Relaxed crystal structures

Pd6SnSb (P4/mmm), relaxed in PBEsol:
{"group": "P4/mmm", "cell": {"a": 5.633, "c": 3.969}, "sites": [["Pd", "2e", 0, 0.5, 0.5], ["Pd", "4j", 0.2492, 0.2492, 0], ["Sn", "1b", 0, 0, 0.5], ["Sb", "1d", 0.5, 0.5, 0.5]]}
